Relaxed point defects in XeTe2O2F10 (P21/c)

Each is one defect in a periodic cell, named by the atoms that it adds and removes. Nearby atoms may have rearranged, and its site needn't be the most stable one. Unless it was free, the lattice is the bulk crystal's, which may come from another functional.

N in place of one Te atom (F40NO8Te7Xe4, atomic moments summing to 0.9 μB), loosely relaxed in HSE06:
60
Lattice="0 -9.4648 0 -9.974 0 -0.0449 2.912 0 -9.9135" pbc="T T T"
Xe -1.998 -0.019 -9.909
F 2.148 -3.401 -9.686
F -1.827 -6.148 -9.643
F -4.366 -7.536 -9.275
F 0.744 -5.948 -9.264
O -0.351 -8.358 -9.216
O -6.925 -7.874 -8.565
Te -5.692 -6.495 -8.506
Te -0.644 -6.734 -8.355
F -4.448 -5.144 -8.378
F -0.45 -2.37 -8.161
F -5.955 -2.261 -8.058
F -6.913 -5.371 -7.714
F -0.908 -5.144 -7.464
F -3.43 -2.546 -7.501
F -4.519 -0.249 -7.453
F -2.079 -7.385 -7.387
F 1.381 -0.738 -7.345
F 0.523 -7.198 -7.01
F -5.126 -6.99 -6.817
Te -4.892 -1.846 -6.617
O 1.442 -3.255 -6.508
Te 0.204 -1.887 -6.507
F -1.027 -0.514 -6.548
O -5.302 -3.481 -5.81
F -6.315 -1.029 -5.796
F -1.118 -2.913 -5.702
F -3.781 -1.332 -5.24
Xe 1.438 -4.674 -4.904
Xe -3.75 -4.545 -4.873
F -3.199 -8.034 -4.751
F 0.725 -1.278 -4.85
F -0.909 -6.955 -4.686
F -6.225 -7.322 -4.38
O -2.217 -5.508 -3.757
F -7.726 -8.768 -3.711
F -0.887 -9.009 -3.619
F -8.486 -6.034 -3.465
F -5.603 -9.166 -3.395
Te -2.087 -7.618 -3.356
N -6.566 -8.12 -3.252
F -1.813 -2.33 -3.128
F -7.314 -2.364 -3.014
F -3.587 -6.811 -2.526
F -4.777 -2.235 -2.512
F -6.007 -4.447 -2.381
F -2.804 -8.984 -2.306
O -6.618 -7.599 -2.21
F -0.088 -4.036 -2.234
F -1.042 -7.01 -1.976
Te -6.264 -2.81 -1.565
F -2.545 -4.068 -1.46
Te -1.206 -2.805 -1.455
O 0.145 -1.527 -1.491
O -6.553 -1.157 -0.77
F -7.724 -3.527 -0.719
F -2.418 -1.641 -0.683
F -9.041 -5.875 -0.266
F -5.153 -3.385 -0.216
Xe -9.809 -9.398 -0.135

N in place of one Te atom (F40NO8Te7Xe4, charge -1), loosely relaxed in HSE06:
60
Lattice="0 -9.4648 0 -9.974 0 -0.0449 2.912 0 -9.9135" pbc="T T T"
F -1.84 -6.025 -9.661
F 2.138 -3.365 -9.651
O -0.329 -8.225 -9.335
F -4.377 -7.562 -9.258
F 0.709 -5.761 -9.178
O -6.948 -7.844 -8.557
Te -5.681 -6.501 -8.473
Te -0.674 -6.662 -8.384
F -4.408 -5.179 -8.342
F -0.379 -2.431 -8.208
F -5.943 -2.408 -7.975
F -6.886 -5.362 -7.673
F -2.113 -7.414 -7.509
F -3.395 -2.633 -7.48
F -4.537 -0.396 -7.451
F -1.014 -5.143 -7.397
F 1.387 -0.731 -7.397
F 0.486 -7.178 -7.053
F -5.124 -7.029 -6.799
F -1.071 -0.513 -6.751
Te 0.183 -1.846 -6.551
Te -4.859 -1.979 -6.54
O 1.443 -3.191 -6.42
O -5.199 -3.554 -5.671
F -1.142 -2.856 -5.747
F -6.28 -1.107 -5.75
F -3.717 -1.336 -5.239
F -1.012 -7.721 -4.916
Xe 1.274 -4.715 -4.92
F 0.599 -1.112 -4.918
F -3.355 -7.864 -4.72
Xe -3.511 -4.733 -4.748
F -6.358 -7.284 -4.421
O -1.911 -5.683 -3.92
F -7.79 -8.778 -3.733
F -8.787 -6.149 -3.562
F -5.655 -9.097 -3.431
Te -2.087 -7.555 -3.359
N -6.649 -8.091 -3.288
F -1.654 -2.324 -3.15
F -7.315 -2.394 -3.016
F -0.574 -8.654 -2.902
F -2.842 -9.142 -2.689
F -4.755 -2.256 -2.582
F -3.682 -6.893 -2.522
F -6.012 -4.454 -2.307
O -6.712 -7.557 -2.248
F -0.005 -4.043 -2.148
F -1.413 -6.841 -1.748
Te -6.221 -2.775 -1.581
F -2.514 -4.003 -1.481
Te -1.142 -2.786 -1.446
O 0.233 -1.537 -1.428
O -6.498 -1.082 -0.868
F -2.35 -1.577 -0.729
F -7.648 -3.442 -0.641
F -9.008 -5.844 -0.225
F -5.079 -3.276 -0.227
Xe -9.782 -9.378 -0.115
Xe -4.855 -9.393 -0.127

S in place of one Te atom (F40O8STe7Xe4), loosely relaxed in r2SCAN+rVV10:
60
Lattice="0 -9.4648 0 -9.974 0 -0.0449 2.912 0 -9.9135" pbc="T T T"
Xe -2.081 -0.017 -9.927
F -1.918 -6.163 -9.65
F 2.101 -3.481 -9.743
O -0.402 -8.363 -9.164
F -4.487 -7.641 -9.21
F 0.663 -5.935 -9.229
O -7.085 -7.901 -8.483
Te -5.799 -6.544 -8.475
F -4.524 -5.209 -8.383
Te -0.744 -6.72 -8.33
F -0.292 -2.389 -8.122
F -5.987 -2.371 -7.983
F -7.011 -5.362 -7.735
F -1.024 -5.103 -7.475
F -3.421 -2.605 -7.543
F -2.193 -7.368 -7.36
F -4.573 -0.329 -7.43
F 1.427 -0.7 -7.164
F 0.382 -7.16 -6.93
F -5.257 -7.012 -6.765
Te -4.865 -1.947 -6.574
F -1.06 -0.589 -6.526
O 1.559 -3.226 -6.376
Te 0.236 -1.903 -6.415
O -5.227 -3.588 -5.74
F -1.061 -3.023 -5.694
F -6.263 -1.149 -5.675
F -3.684 -1.407 -5.257
F -7.662 -8.058 -4.968
Xe -8.418 -4.832 -4.968
Xe -3.558 -4.743 -4.986
F -3.413 -8.071 -4.678
F 0.622 -1.282 -4.717
F -0.819 -8.288 -4.269
O -1.893 -5.874 -4.223
F -6.136 -6.647 -4.108
S -7.291 -7.578 -3.498
O -8.375 -6.427 -3.488
F -6.216 -8.761 -3.448
Te -2.227 -7.509 -3.373
F -1.828 -2.405 -3.214
F -7.447 -2.327 -3.049
F -8.351 -8.587 -2.881
F -4.886 -2.084 -2.614
F -2.498 -9.123 -2.507
F -6.025 -4.37 -2.497
F -3.671 -6.859 -2.396
F -0.055 -4.074 -2.296
F -6.817 -7.187 -2.025
F -1.096 -7.056 -1.98
F -2.525 -4.228 -1.601
Te -6.325 -2.754 -1.643
Te -1.25 -2.89 -1.525
O 0.053 -1.546 -1.523
F -7.732 -3.547 -0.753
F -2.547 -1.79 -0.774
O -6.677 -1.118 -0.8
F -9.13 -5.965 -0.265
F -5.147 -3.305 -0.326
Xe -9.959 -9.457 -0.064

S in place of one Te atom (F40O8STe7Xe4, charge +2), loosely relaxed in r2SCAN+rVV10:
60
Lattice="0 -9.4648 0 -9.974 0 -0.0449 2.912 0 -9.9135" pbc="T T T"
Xe -7.064 -9.425 -9.897
Xe -2.08 -9.331 -9.878
F 2.015 -3.424 -9.688
F -1.967 -6.095 -9.506
F -4.556 -7.615 -9.064
F 0.622 -5.822 -9.143
O -0.402 -8.286 -9.034
O -7.164 -7.905 -8.363
Te -5.877 -6.55 -8.299
F -0.558 -2.432 -8.319
Te -0.752 -6.629 -8.223
F -4.602 -5.229 -8.143
F -6.109 -2.538 -7.94
F -3.499 -2.642 -7.573
F -7.103 -5.404 -7.512
F 1.219 -0.797 -7.38
F -4.781 -0.416 -7.442
F -1.03 -5.021 -7.345
F -2.159 -7.293 -7.205
F 0.428 -7.042 -6.845
O 1.269 -3.299 -6.651
F -1.294 -0.503 -6.702
F -5.395 -7.08 -6.574
Te -4.952 -2.044 -6.59
Te -0.084 -1.867 -6.649
F -1.312 -2.955 -5.833
O -5.248 -3.665 -5.694
F -6.409 -1.315 -5.676
F -8.004 -8.698 -5.375
F -3.803 -1.408 -5.29
Xe 1.394 -4.37 -4.957
F 0.47 -1.342 -4.965
Xe -3.548 -4.747 -4.932
F -0.641 -8.105 -4.586
F -3.308 -8.028 -4.418
O -1.796 -5.769 -4.159
S -7.794 -8.304 -3.966
F -6.46 -8.9 -3.688
O -7.943 -6.967 -3.683
Te -1.899 -7.449 -3.369
F -1.664 -2.426 -3.251
F -8.675 -9.212 -3.197
F -5.334 -6.547 -3.237
F -7.567 -2.091 -3.019
F -4.994 -1.983 -2.725
F -1.869 -9.134 -2.629
F -6.263 -4.202 -2.605
F -0.45 -7.027 -2.29
F 0.029 -4.05 -2.193
F -3.049 -6.972 -2.012
F -5.826 -6.836 -1.944
Te -6.387 -2.608 -1.665
F -2.481 -4.204 -1.635
Te -1.224 -2.861 -1.503
O 0.073 -1.511 -1.444
F -2.565 -1.742 -0.87
O -6.658 -0.939 -0.861
F -7.751 -3.372 -0.697
F -5.152 -3.227 -0.446
F -9.195 -5.904 -0.066

S in place of one Te atom (F40O8STe7Xe4, charge -2), loosely relaxed in r2SCAN+rVV10:
60
Lattice="0 -9.4648 0 -9.974 0 -0.0449 2.912 0 -9.9135" pbc="T T T"
F 2.023 -3.718 -9.777
F -1.922 -6.144 -9.52
F -4.496 -7.598 -9.434
O -0.4 -8.344 -9.164
F 0.613 -5.882 -8.991
O -7.122 -7.733 -8.673
Te -5.723 -6.51 -8.545
F -4.379 -5.263 -8.375
F -6.132 -2.293 -8.355
Te -0.786 -6.788 -8.202
F -0.897 -2.61 -8.049
F -4.509 -0.42 -7.919
F -6.856 -5.344 -7.667
F 1.132 -1.099 -7.647
F -2.245 -7.555 -7.352
F -3.773 -2.713 -7.394
F -1.132 -5.264 -7.228
F -5.179 -7.196 -6.922
F 0.354 -7.325 -6.849
Te -5.261 -1.735 -6.769
O 1.154 -3.567 -6.651
Te 0.03 -2.085 -6.529
F -1.082 -0.606 -6.506
F -6.531 -0.359 -6.525
O -6.088 -2.911 -5.718
F -4.148 -0.979 -5.479
F -1.194 -2.943 -5.446
Xe -8.464 -4.894 -5.008
Xe -3.685 -4.793 -5.009
F 0.859 -1.401 -5.026
F -7.812 -8.018 -4.743
F -2.936 -8.395 -4.428
F -6.063 -6.667 -4.31
O -1.044 -6.407 -4.172
F -6.127 -8.712 -3.468
F -0.532 -8.989 -3.434
S -7.126 -7.452 -3.418
O -8.113 -6.229 -3.304
Te -1.821 -7.639 -3.138
F -7.462 -2.184 -3.116
F -1.938 -2.155 -3.03
F -6.014 -4.251 -2.655
F -4.851 -1.96 -2.659
F -8.094 -8.341 -2.513
F -3.316 -6.704 -2.46
F -0.207 -4.02 -2.409
F -6.353 -6.996 -2.09
F -2.531 -8.996 -2.008
Te -6.309 -2.67 -1.761
F -0.936 -7.11 -1.551
F -2.67 -4.133 -1.619
Te -1.32 -2.891 -1.457
O 0.086 -1.672 -1.327
F -7.704 -3.51 -0.895
O -6.664 -1.061 -0.867
F -2.514 -1.825 -0.497
F -5.158 -3.266 -0.435
F -9.018 -5.733 -0.259
Xe -9.925 -9.436 -0.062
Xe -4.984 -9.425 -0.084

S in place of one Te atom (F40O8STe7Xe4, charge -4), loosely relaxed in r2SCAN+rVV10:
60
Lattice="0 -9.4648 0 -9.974 0 -0.0449 2.912 0 -9.9135" pbc="T T T"
F -6.361 -5.78 -9.79
Xe -2.149 -0.069 -9.813
F -4.43 -7.501 -9.569
F -1.483 -5.913 -9.37
O 0.414 -7.901 -9.209
F 0.992 -5.334 -8.572
O -6.827 -7.999 -8.362
Te -5.558 -6.645 -8.374
F -4.341 -5.258 -8.354
F -6.272 -2.355 -8.259
Te -0.278 -6.66 -8.142
F -0.854 -2.806 -7.998
F -4.725 -0.433 -7.802
F 0.981 -1.029 -7.696
F -1.719 -7.595 -7.377
F -3.812 -2.694 -7.417
F -6.584 -5.68 -7.176
F -0.896 -5.302 -6.998
F -4.638 -7.347 -6.93
Te -5.329 -1.838 -6.705
F 0.741 -7.185 -6.643
F -1.318 -0.754 -6.574
O 1.323 -3.35 -6.485
Te -0.017 -2.062 -6.524
F -6.677 -0.586 -6.301
O -5.994 -3.142 -5.702
F -1.126 -2.975 -5.357
F -4.219 -1.058 -5.413
F 0.691 -1.135 -5.095
Xe -8.433 -4.844 -4.957
Xe -3.541 -4.777 -5.007
F -7.608 -8.075 -4.829
F -2.906 -8.233 -4.474
F -6.016 -6.577 -4.315
O -1.006 -6.248 -4.164
F -0.47 -8.846 -3.643
F -5.933 -8.633 -3.5
S -7.039 -7.471 -3.468
O -8.146 -6.363 -3.388
F -7.708 -2.367 -3.403
Te -1.741 -7.539 -3.179
F -2.393 -2.041 -3.082
F -6.043 -4.195 -2.857
F -0.47 -3.743 -2.754
F -7.959 -8.46 -2.62
F -5.3 -1.855 -2.516
F -3.207 -6.628 -2.424
F -2.397 -8.942 -2.106
F -6.356 -6.968 -2.115
Te -6.773 -2.804 -1.826
F -0.747 -7.092 -1.64
F -2.738 -4.084 -1.6
Te -1.5 -2.718 -1.609
O -0.21 -1.383 -1.644
F -8.073 -4.122 -1.457
O -7.539 -1.528 -0.851
F -5.668 -3.505 -0.479
F -2.629 -1.807 -0.455
Xe -9.934 -9.44 -0.06
F -0.735 -3.536 -0.139

S in place of one Te atom (F40O8STe7Xe4, charge -3, atomic moments summing to 2.7 μB), loosely relaxed in r2SCAN+rVV10:
60
Lattice="0 -9.4648 0 -9.974 0 -0.0449 2.912 0 -9.9135" pbc="T T T"
F 2.152 -3.516 -9.867
Xe -2.108 -0.021 -9.929
F -1.78 -5.987 -9.577
O -0.078 -8.052 -9.171
F -4.495 -7.573 -9.039
F 0.718 -5.521 -8.792
F -4.419 -5.127 -8.452
Te -5.777 -6.406 -8.342
Te -0.67 -6.62 -8.221
F -0.478 -2.168 -8.231
O -7.088 -7.641 -8.091
F -5.853 -2.339 -8.061
F -6.793 -4.997 -7.683
F -3.342 -2.571 -7.471
F -2.176 -7.412 -7.422
F -4.475 -0.278 -7.415
F -1.219 -5.108 -7.264
F 1.208 -0.353 -7.272
F 0.266 -7.076 -6.676
O 1.569 -2.914 -6.675
F -5.093 -6.702 -6.619
Te -4.833 -1.894 -6.593
Te 0.194 -1.731 -6.545
F -1.205 -0.494 -6.515
F -1.05 -2.908 -5.778
F -6.275 -1.076 -5.795
O -5.214 -3.512 -5.734
F -3.725 -1.344 -5.212
Xe -8.423 -4.868 -5.01
Xe -3.591 -4.719 -4.984
F -7.591 -8.276 -4.869
F 0.576 -1.135 -4.828
F -3.405 -8.092 -4.715
F -0.831 -8.278 -4.186
O -1.948 -5.889 -4.243
F -6.142 -6.803 -3.941
F -6.067 -8.948 -3.41
S -7.266 -7.826 -3.354
Te -2.283 -7.505 -3.361
F -7.372 -2.45 -3.355
O -8.362 -6.808 -3.255
F -2.086 -2.665 -3.324
F -8.188 -9.017 -2.792
F -5.862 -4.382 -2.719
F -4.934 -2.055 -2.586
F -2.577 -9.124 -2.522
F -3.765 -6.856 -2.454
F -0.298 -4.388 -2.434
F -6.724 -7.531 -1.853
F -1.226 -7.019 -1.93
O 0.012 -1.778 -1.93
Te -6.44 -2.858 -1.795
Te -1.292 -3.014 -1.663
F -2.627 -4.315 -1.518
F -7.823 -3.957 -1.213
F -2.544 -1.866 -0.884
O -7.045 -1.418 -0.86
F -5.33 -3.464 -0.424
F -9.15 -5.957 -0.172
Xe -9.945 -9.42 -0.09

S in place of one Te atom (F40O8STe7Xe4, charge -1, atomic moments summing to 0.9 μB), loosely relaxed in r2SCAN+rVV10:
60
Lattice="0 -9.4648 0 -9.974 0 -0.0449 2.912 0 -9.9135" pbc="T T T"
F 2.148 -3.535 -9.789
F -1.927 -6.16 -9.577
F -4.48 -7.608 -9.253
O -0.405 -8.37 -9.157
F 0.646 -5.936 -9.16
O -7.091 -7.861 -8.528
Te -5.784 -6.525 -8.485
F -4.508 -5.198 -8.376
Te -0.75 -6.754 -8.275
F -6.061 -2.206 -8.175
F -0.444 -2.524 -8.12
F -7.002 -5.358 -7.733
F -3.556 -2.639 -7.578
F -4.504 -0.319 -7.59
F -1.02 -5.162 -7.381
F -2.193 -7.436 -7.327
F 1.316 -0.803 -7.347
F 0.392 -7.232 -6.898
F -5.252 -7.044 -6.793
Te -5.004 -1.87 -6.668
F -1.108 -0.646 -6.556
Te 0.18 -1.969 -6.466
O 1.5 -3.293 -6.447
F -6.342 -0.798 -5.944
O -5.581 -3.369 -5.81
F -1.07 -3.046 -5.622
F -3.819 -1.326 -5.343
Xe -8.409 -4.849 -4.977
Xe -3.566 -4.772 -4.989
F -7.667 -8.029 -4.928
F 0.685 -1.287 -4.824
F -3.297 -8.169 -4.543
O -1.52 -6.106 -4.166
F -6.091 -6.644 -4.117
F -0.769 -8.67 -3.945
F -6.182 -8.751 -3.452
S -7.238 -7.55 -3.474
O -8.304 -6.388 -3.43
Te -2.099 -7.569 -3.252
F -1.881 -2.308 -3.172
F -7.428 -2.272 -3.086
F -8.288 -8.547 -2.819
F -4.863 -2.052 -2.599
F -6.031 -4.341 -2.545
F -3.54 -6.781 -2.351
F -0.068 -4.011 -2.381
F -2.583 -9.091 -2.274
F -6.715 -7.163 -2.014
F -1.03 -7.171 -1.769
Te -6.322 -2.736 -1.677
F -2.52 -4.207 -1.609
Te -1.251 -2.871 -1.531
O 0.059 -1.536 -1.515
F -7.743 -3.539 -0.817
O -6.679 -1.114 -0.81
F -2.518 -1.812 -0.674
F -9.098 -5.91 -0.267
F -5.168 -3.317 -0.349
Xe -9.954 -9.421 -0.095
Xe -5.007 -9.446 -0.049

S in place of one Te atom (F40O8STe7Xe4, charge +1, atomic moments summing to 0.8 μB), loosely relaxed in r2SCAN+rVV10:
60
Lattice="0 -9.4648 0 -9.974 0 -0.0449 2.912 0 -9.9135" pbc="T T T"
Xe -2.094 -0.011 -9.929
F 2.124 -3.491 -9.745
F -1.917 -6.164 -9.644
O -0.416 -8.377 -9.156
F -4.482 -7.632 -9.225
F 0.666 -5.958 -9.228
O -7.071 -7.916 -8.498
Te -5.783 -6.532 -8.486
F -4.521 -5.192 -8.39
Te -0.749 -6.72 -8.323
F -0.269 -2.442 -8.099
F -5.974 -2.361 -7.975
F -7.016 -5.376 -7.743
F -1.009 -5.105 -7.461
F -3.405 -2.598 -7.536
F -2.194 -7.368 -7.351
F -4.561 -0.314 -7.423
F 1.438 -0.731 -7.166
F 0.385 -7.175 -6.931
F -5.261 -7.017 -6.778
Te -4.845 -1.933 -6.571
F -1.071 -0.597 -6.536
Te 0.224 -1.899 -6.406
O 1.574 -3.24 -6.347
O -5.213 -3.587 -5.743
F -1.035 -3.04 -5.665
F -6.251 -1.156 -5.666
F -3.671 -1.407 -5.245
F -7.659 -8.055 -4.971
Xe -8.392 -4.827 -4.99
Xe -3.559 -4.743 -4.985
F -3.426 -8.079 -4.677
F 0.638 -1.281 -4.719
F -0.83 -8.288 -4.271
O -1.91 -5.881 -4.218
F -6.124 -6.668 -4.107
S -7.266 -7.605 -3.507
O -8.364 -6.423 -3.506
F -6.21 -8.785 -3.444
Te -2.245 -7.527 -3.368
F -1.832 -2.388 -3.194
F -7.451 -2.333 -3.055
F -8.353 -8.582 -2.903
F -4.887 -2.082 -2.625
F -2.506 -9.14 -2.5
F -6.03 -4.376 -2.515
F -3.684 -6.872 -2.393
F -0.053 -4.06 -2.307
F -6.833 -7.181 -2.039
F -1.105 -7.067 -1.984
Te -6.319 -2.761 -1.654
F -2.531 -4.245 -1.595
Te -1.265 -2.908 -1.516
O 0.043 -1.541 -1.507
F -7.729 -3.542 -0.76
O -6.674 -1.112 -0.819
F -2.539 -1.802 -0.743
F -9.14 -5.969 -0.272
F -5.144 -3.302 -0.335
Xe -9.931 -9.448 -0.084

S in place of one Te atom (F40O8STe7Xe4), loosely relaxed in HSE06:
60
Lattice="0 -9.4648 0 -9.974 0 -0.0449 2.912 0 -9.9135" pbc="T T T"
F -1.919 -6.173 -9.659
F 2.088 -3.472 -9.736
O -0.443 -8.369 -9.178
F -4.483 -7.652 -9.229
F 0.647 -5.954 -9.231
O -7.058 -7.922 -8.517
Te -5.79 -6.568 -8.491
F -4.521 -5.236 -8.398
Te -0.756 -6.735 -8.342
F -0.293 -2.421 -8.089
F -5.966 -2.373 -7.964
F -6.994 -5.393 -7.742
F -1.044 -5.13 -7.486
F -3.41 -2.615 -7.524
F -2.198 -7.382 -7.377
F -4.545 -0.347 -7.414
F 1.417 -0.733 -7.15
F 0.366 -7.168 -6.946
F -5.246 -7.031 -6.789
Te -4.847 -1.955 -6.561
F -1.059 -0.621 -6.509
Te 0.235 -1.928 -6.394
O 1.543 -3.247 -6.327
O -5.189 -3.588 -5.735
F -1.055 -3.043 -5.673
F -6.238 -1.156 -5.67
F -3.678 -1.41 -5.245
F -7.657 -8.032 -4.978
Xe -8.408 -4.831 -4.95
Xe -3.568 -4.735 -4.978
F -3.416 -8.072 -4.69
F 0.614 -1.297 -4.708
F -0.84 -8.281 -4.277
O -1.934 -5.873 -4.246
F -6.138 -6.627 -4.128
F -6.221 -8.724 -3.47
S -7.287 -7.548 -3.52
O -8.358 -6.404 -3.518
Te -2.241 -7.499 -3.392
F -1.842 -2.382 -3.184
F -7.43 -2.319 -3.03
F -8.34 -8.546 -2.904
F -4.881 -2.075 -2.592
F -2.519 -9.101 -2.521
F -6.005 -4.348 -2.483
F -3.677 -6.845 -2.424
F -0.075 -4.044 -2.285
F -6.815 -7.158 -2.06
F -1.114 -7.05 -2.005
F -2.531 -4.203 -1.584
Te -6.314 -2.745 -1.629
Te -1.261 -2.872 -1.506
O 0.025 -1.532 -1.485
F -2.552 -1.782 -0.75
O -6.647 -1.116 -0.792
F -7.715 -3.538 -0.75
F -9.118 -5.981 -0.27
F -5.148 -3.3 -0.315
Xe -9.947 -9.463 -0.065
Xe -5.007 -0.002 -0.034

S in place of one Te atom (F40O8STe7Xe4, charge -1, atomic moments summing to 1 μB), loosely relaxed in HSE06:
60
Lattice="0 -9.4648 0 -9.974 0 -0.0449 2.912 0 -9.9135" pbc="T T T"
F 2.131 -3.529 -9.789
F -1.929 -6.171 -9.592
F -4.48 -7.623 -9.273
O -0.443 -8.376 -9.174
F 0.63 -5.952 -9.168
O -7.068 -7.876 -8.561
Te -5.776 -6.547 -8.503
F -4.503 -5.226 -8.391
Te -0.763 -6.768 -8.294
F -6.036 -2.206 -8.16
F -0.444 -2.553 -8.087
F -6.982 -5.386 -7.741
F -3.547 -2.648 -7.556
F -4.477 -0.337 -7.576
F -2.198 -7.447 -7.35
F -1.042 -5.188 -7.398
F 1.308 -0.837 -7.328
F 0.375 -7.241 -6.924
F -5.241 -7.066 -6.82
Te -4.987 -1.875 -6.653
F -1.102 -0.678 -6.536
O 1.479 -3.323 -6.408
Te 0.181 -1.997 -6.443
F -6.319 -0.8 -5.945
O -5.541 -3.372 -5.792
F -1.069 -3.059 -5.599
F -3.809 -1.32 -5.336
Xe -8.399 -4.843 -4.966
Xe -3.58 -4.762 -4.964
F -7.662 -7.998 -4.939
F 0.685 -1.305 -4.815
F -3.306 -8.165 -4.553
O -1.557 -6.101 -4.192
F -6.092 -6.621 -4.141
F -0.787 -8.664 -3.948
F -6.187 -8.711 -3.474
S -7.232 -7.515 -3.497
O -8.283 -6.356 -3.464
Te -2.111 -7.562 -3.273
F -7.413 -2.269 -3.06
F -1.895 -2.292 -3.148
F -8.277 -8.498 -2.839
F -4.858 -2.046 -2.577
F -6.011 -4.319 -2.525
F -3.544 -6.767 -2.38
F -0.088 -3.988 -2.372
F -2.608 -9.066 -2.287
F -6.709 -7.129 -2.05
F -1.051 -7.169 -1.791
Te -6.311 -2.726 -1.659
F -2.53 -4.187 -1.601
Te -1.263 -2.858 -1.519
O 0.029 -1.525 -1.478
F -7.728 -3.523 -0.808
O -6.644 -1.108 -0.802
F -2.525 -1.808 -0.66
F -9.09 -5.92 -0.272
F -5.167 -3.311 -0.337
Xe -9.95 -9.427 -0.089
Xe -5.003 -0.01 -0.024

S in place of one Te atom (F40O8STe7Xe4, charge -3, atomic moments summing to 2.9 μB), loosely relaxed in HSE06:
60
Lattice="0 -9.4648 0 -9.974 0 -0.0449 2.912 0 -9.9135" pbc="T T T"
F 2.141 -3.503 -9.859
F -1.791 -5.997 -9.584
O -0.127 -8.07 -9.181
F -4.502 -7.589 -9.073
F 0.687 -5.537 -8.796
F -4.432 -5.16 -8.486
Te -5.78 -6.434 -8.372
O -7.072 -7.672 -8.154
Te -0.689 -6.638 -8.236
F -0.469 -2.198 -8.187
F -5.844 -2.332 -8.042
F -6.783 -5.03 -7.699
F -3.338 -2.575 -7.458
F -2.184 -7.426 -7.443
F -4.462 -0.292 -7.405
F -1.246 -5.142 -7.278
F 1.205 -0.389 -7.245
F 0.251 -7.077 -6.697
F -5.085 -6.73 -6.662
O 1.551 -2.95 -6.603
Te -4.819 -1.899 -6.583
Te 0.197 -1.759 -6.51
F -1.192 -0.526 -6.487
F -6.256 -1.089 -5.787
O -5.176 -3.512 -5.734
F -1.046 -2.925 -5.747
F -3.725 -1.34 -5.209
Xe -8.412 -4.868 -5.01
Xe -3.59 -4.703 -4.973
F -7.579 -8.253 -4.879
F 0.571 -1.148 -4.804
F -3.411 -8.094 -4.723
O -1.986 -5.892 -4.257
F -0.855 -8.272 -4.196
F -6.136 -6.793 -3.967
F -6.071 -8.914 -3.437
S -7.255 -7.799 -3.382
Te -2.298 -7.498 -3.378
O -8.337 -6.784 -3.297
F -2.106 -2.637 -3.285
F -7.354 -2.438 -3.324
F -8.165 -8.977 -2.817
F -5.84 -4.346 -2.709
F -4.931 -2.04 -2.56
F -2.599 -9.105 -2.535
F -3.767 -6.842 -2.474
F -0.323 -4.351 -2.425
F -1.242 -7.025 -1.954
F -6.712 -7.503 -1.9
O -0.015 -1.745 -1.872
Te -6.421 -2.843 -1.775
Te -1.303 -2.986 -1.639
F -2.631 -4.276 -1.492
F -7.796 -3.944 -1.218
F -2.544 -1.849 -0.85
O -6.993 -1.408 -0.839
F -5.326 -3.467 -0.414
F -9.149 -5.975 -0.191
Xe -9.923 -9.43 -0.084
Xe -5.018 -0.023 -0.027

S in place of one Te atom (F40O8STe7Xe4, charge +1, atomic moments summing to 0.9 μB), loosely relaxed in HSE06:
60
Lattice="0 -9.4648 0 -9.974 0 -0.0449 2.912 0 -9.9135" pbc="T T T"
Xe -2.053 -0.029 -9.934
F 2.116 -3.496 -9.754
F -1.918 -6.197 -9.648
F -4.476 -7.65 -9.24
F 0.653 -5.964 -9.225
O -0.433 -8.382 -9.114
O -7.051 -7.925 -8.501
Te -5.782 -6.572 -8.487
F -4.524 -5.237 -8.394
Te -0.752 -6.726 -8.326
F -0.296 -2.356 -8.083
F -5.955 -2.331 -7.954
F -6.99 -5.402 -7.724
F -1.019 -5.097 -7.499
F -3.385 -2.6 -7.514
F -4.499 -0.318 -7.413
F -2.183 -7.348 -7.333
F 1.388 -0.66 -7.123
F 0.377 -7.124 -6.915
F -5.24 -7.039 -6.785
Te -4.819 -1.918 -6.563
F -1.14 -0.531 -6.5
O 1.571 -3.124 -6.361
Te 0.16 -1.805 -6.402
O -5.188 -3.542 -5.728
F -1.028 -3.011 -5.686
F -6.21 -1.101 -5.677
F -3.653 -1.394 -5.238
Xe -8.432 -4.613 -5.069
Xe -3.572 -4.708 -4.976
F -7.729 -8.157 -4.936
F -3.431 -8.08 -4.682
F 0.588 -1.26 -4.709
F -0.843 -8.257 -4.243
F -6.21 -6.756 -4.163
O -1.954 -5.872 -4.237
O -8.428 -6.545 -3.58
S -7.257 -7.728 -3.515
F -6.178 -8.826 -3.447
Te -2.276 -7.49 -3.376
F -1.839 -2.378 -3.187
F -7.415 -2.343 -3.029
F -8.289 -8.702 -2.874
F -4.864 -2.163 -2.61
F -2.542 -9.09 -2.506
F -6.062 -4.409 -2.477
F -3.728 -6.842 -2.43
F -0.057 -4.033 -2.328
F -6.888 -7.169 -2.108
F -1.146 -7.032 -1.994
F -2.508 -4.223 -1.601
Te -6.301 -2.785 -1.622
Te -1.252 -2.883 -1.514
O 0.02 -1.529 -1.488
O -6.6 -1.135 -0.816
F -7.72 -3.537 -0.739
F -2.544 -1.81 -0.738
F -9.117 -5.992 -0.269
F -5.139 -3.361 -0.318
Xe 0 -9.458 -0.017
